Relaxed structures: Pnma YAlO3(001) on P3221 SiO2(10-10)

2 cells of YAlO3(001) on 3 of SiO2(10-10), with [100] along [0001]; the film is strained by +1.4% and −0.7% in the plane and −0.1% along its normal. The learned potential PET-MAD placed the film on the substrate, for up to three pairs of terminations. DFT then relaxed up to 6 Å on each side of the interface, with the rest of the substrate held and the rest of the film rigid, and the same atoms of each slab alone.

The interface (Al28O174Si45Y28), relaxed in r2SCAN+rVV10:
275
Lattice="0 5.3827 0 -14.622 0 0 0 0 51.84" pbc="T T F"
O -13.638 3.945 6.577
O -8.764 3.945 6.577
O -3.89 3.945 6.577
O -11.87 0.761 6.815
O -6.996 0.761 6.815
O -2.122 0.761 6.815
Si -13.154 5.165 7.366
Si -8.28 5.165 7.366
Si -3.406 5.165 7.366
Si -10.784 1.584 7.584
Si -5.91 1.584 7.584
Si -1.036 1.584 7.584
O -14.216 1.032 7.673
O -9.342 1.032 7.673
O -4.468 1.032 7.673
O -11.064 2.802 8.528
O -6.19 2.802 8.528
O -1.316 2.802 8.528
O -12.652 4.863 8.931
O -7.778 4.863 8.931
O -2.904 4.863 8.931
Si -11.986 3.586 9.626
Si -7.112 3.586 9.626
Si -2.238 3.586 9.626
O -12.996 2.469 10.201
O -8.122 2.469 10.201
O -3.248 2.469 10.201
O -11.05 4.16 10.812
O -6.176 4.16 10.812
O -1.302 4.16 10.812
O -10.09 1.18 11.335
O -5.216 1.18 11.335
O -0.342 1.18 11.335
Si -13.493 1.802 11.58
Si -8.619 1.802 11.58
Si -3.745 1.802 11.58
Si -11.053 0 11.881
Si -6.179 0 11.881
Si -1.305 0 11.881
O -12.53 0.604 12.107
O -7.656 0.604 12.107
O -2.782 0.604 12.107
O -13.515 2.984 12.675
O -8.641 2.984 12.675
O -3.767 2.984 12.675
O -10.51 4.779 13.273
O -5.636 4.779 13.273
O -0.762 4.779 13.273
Si -14.449 3.588 13.841
Si -9.575 3.588 13.841
Si -4.701 3.588 13.841
O -10.51 2.398 14.41
O -5.636 2.398 14.41
O -0.762 2.398 14.41
O -13.515 4.193 15.008
O -8.641 4.193 15.008
O -3.767 4.193 15.008
O -12.53 1.19 15.576
O -7.656 1.19 15.576
O -2.782 1.19 15.576
Si -11.053 1.794 15.802
Si -6.179 1.794 15.802
Si -1.305 1.794 15.802
Si -13.49 0 16.102
Si -8.616 0 16.102
Si -3.742 0 16.102
O -10.093 0.604 16.328
O -5.219 0.604 16.328
O -0.345 0.604 16.328
O -11.078 2.984 16.896
O -6.204 2.984 16.896
O -1.33 2.984 16.896
O -12.947 4.779 17.494
O -8.073 4.779 17.494
O -3.199 4.779 17.494
Si -12.012 3.588 18.062
Si -7.138 3.588 18.062
Si -2.264 3.588 18.062
O -12.947 2.398 18.631
O -8.073 2.398 18.631
O -3.199 2.398 18.631
O -11.078 4.193 19.229
O -6.204 4.193 19.229
O -1.33 4.193 19.229
O -10.093 1.19 19.797
O -5.219 1.19 19.797
O -0.345 1.19 19.797
Si -13.49 1.794 20.023
Si -8.616 1.794 20.023
Si -3.742 1.794 20.023
Si -11.053 0 20.323
Si -6.179 0 20.323
Si -1.305 0 20.323
O -12.53 0.604 20.549
O -7.656 0.604 20.549
O -2.782 0.604 20.549
O -13.515 2.984 21.117
O -8.641 2.984 21.117
O -3.767 2.984 21.117
O -5.648 4.748 21.712
O -10.553 4.757 21.709
O -0.729 4.793 21.709
Si -4.699 3.575 22.293
Si -14.293 3.734 22.325
Si -9.52 3.66 22.275
O -10.317 2.407 22.921
O -5.556 2.355 22.93
O -13.179 4.502 23.206
O -0.517 2.739 23.288
O -8.546 4.467 23.268
O -3.778 4.178 23.463
O -2.441 1.001 23.735
O -7.248 1.069 24.445
O -12.218 1.302 24.411
Si -1.136 1.715 24.362
Si -5.852 1.867 24.448
Si -10.746 1.971 24.413
Si -3.432 5.354 24.499
Si -13.203 0.022 24.551
Si -8.427 5.36 24.605
O -0.066 0.587 24.759
O -9.752 0.827 24.981
O -4.726 0.821 24.984
O -10.658 3.367 25.236
O -5.881 3.21 25.381
O -1.605 2.337 25.783
O -8.188 4.315 25.8
O -12.871 4.468 25.822
O -2.672 4.686 25.768
Si -11.54 3.856 26.521
Si -6.927 3.648 26.571
Si -2.447 3.388 26.72
O -11.593 2.509 27.425
O -3.669 2.581 27.438
O -7.092 2.305 27.474
O -11.089 4.953 27.672
O -6.714 4.769 27.766
O -1.448 3.439 28.036
O -14.428 0.013 28.086
O -3.646 5.129 28.172
Y -1.788 0.981 28.473
Y -5.331 1.037 28.666
O -9.106 3.602 28.652
Y -12.755 1.095 28.831
Y -9.081 0.428 28.871
Al -10.918 3.45 28.989
Al -14.565 3.836 29.028
Al -7.311 3.353 29.069
Al -3.784 3.592 29.096
O -12.817 3.455 29.36
O -5.494 3.205 29.463
O -10.642 1.824 29.894
O -3.218 1.952 29.943
O -0.319 2.029 29.907
O -7.683 1.802 29.986
O -10.666 4.6 30.436
O -7.603 4.576 30.452
O -3.356 4.498 30.614
O -0.363 4.629 30.555
O -12.802 0.703 31.038
O -5.441 0.657 30.959
Y -9.134 3.166 31.447
Al -10.96 0.789 31.491
Al -7.277 0.78 31.478
Al -3.613 0.788 31.466
Al -0.027 0.835 31.467
Y -1.815 3.183 31.488
Y -12.818 3.826 31.612
Y -5.451 3.812 31.643
O -9.141 0.909 31.947
O -1.817 0.958 31.976
O -11.269 2.4 32.532
O -14.285 2.393 32.566
O -6.989 2.377 32.551
O -3.981 2.368 32.575
O -14.276 5.096 33.045
O -11.295 5.083 33.024
O -6.966 5.084 33.021
O -3.983 5.098 33.061
O -9.128 3.628 33.658
O -1.817 3.628 33.658
Y -12.787 1.111 34.029
Y -5.476 1.111 34.029
Al -14.613 3.502 34.092
Al -10.958 3.502 34.093
Al -7.302 3.502 34.092
Al -3.647 3.502 34.093
Y -9.13 0.51 34.158
Y -1.819 0.51 34.158
O -12.788 3.377 34.527
O -5.477 3.377 34.527
O -7.626 1.915 35.149
O -0.315 1.915 35.149
O -10.634 1.921 35.153
O -3.323 1.921 35.153
O -10.635 4.612 35.614
O -7.626 4.606 35.618
O -3.324 4.612 35.614
O -0.315 4.606 35.618
O -12.788 0.688 36.239
O -5.477 0.688 36.239
Y -9.128 3.201 36.609
Y -1.817 3.201 36.609
Al -14.614 0.81 36.675
Al -10.958 0.812 36.675
Al -7.303 0.81 36.675
Al -3.647 0.812 36.675
Y -12.786 3.803 36.737
Y -5.475 3.803 36.737
O -9.127 0.935 37.108
O -1.816 0.935 37.108
O -14.291 2.399 37.73
O -11.281 2.392 37.734
O -6.98 2.399 37.73
O -3.97 2.392 37.734
O -14.29 5.089 38.198
O -11.282 5.083 38.195
O -6.979 5.089 38.198
O -3.971 5.083 38.195
O -9.128 3.628 38.82
O -1.817 3.628 38.82
Y -12.787 1.111 39.191
Y -5.476 1.111 39.191
Y -9.13 0.51 39.32
Y -1.819 0.51 39.32
Al -14.613 3.502 39.254
Al -10.958 3.502 39.255
Al -7.302 3.502 39.254
Al -3.647 3.502 39.255
O -12.788 3.377 39.689
O -5.477 3.377 39.689
O -10.626 1.91 40.288
O -7.634 1.909 40.286
O -3.315 1.91 40.288
O -0.323 1.909 40.286
O -10.625 4.618 40.771
O -7.637 4.616 40.774
O -3.314 4.618 40.771
O -0.326 4.616 40.774
O -12.786 0.668 41.412
O -5.475 0.668 41.412
Al -14.616 0.803 41.838
Al -10.956 0.803 41.837
Al -7.305 0.803 41.838
Al -3.645 0.803 41.837
Y -9.131 3.219 41.767
Y -1.82 3.219 41.767
Y -12.787 3.822 41.934
Y -5.476 3.822 41.934
O -9.131 0.96 42.268
O -1.82 0.96 42.268
O -14.34 2.413 42.788
O -11.233 2.41 42.79
O -7.029 2.413 42.788
O -3.922 2.41 42.79
O -14.339 5.05 43.395
O -11.233 5.051 43.393
O -7.028 5.05 43.395
O -3.922 5.051 43.393
Al -14.578 3.336 44.349
Al -10.993 3.337 44.349
Al -7.267 3.336 44.349
Al -3.682 3.337 44.349
O -9.131 3.729 44.285
O -1.82 3.729 44.285
Y -9.13 0.674 44.476
Y -1.819 0.674 44.476
Y -12.785 1.07 44.486
Y -5.474 1.07 44.486
O -12.786 3.463 44.754
O -5.475 3.463 44.754
O -10.82 1.766 45.297
O -7.438 1.765 45.301
O -3.509 1.766 45.297
O -0.127 1.765 45.301
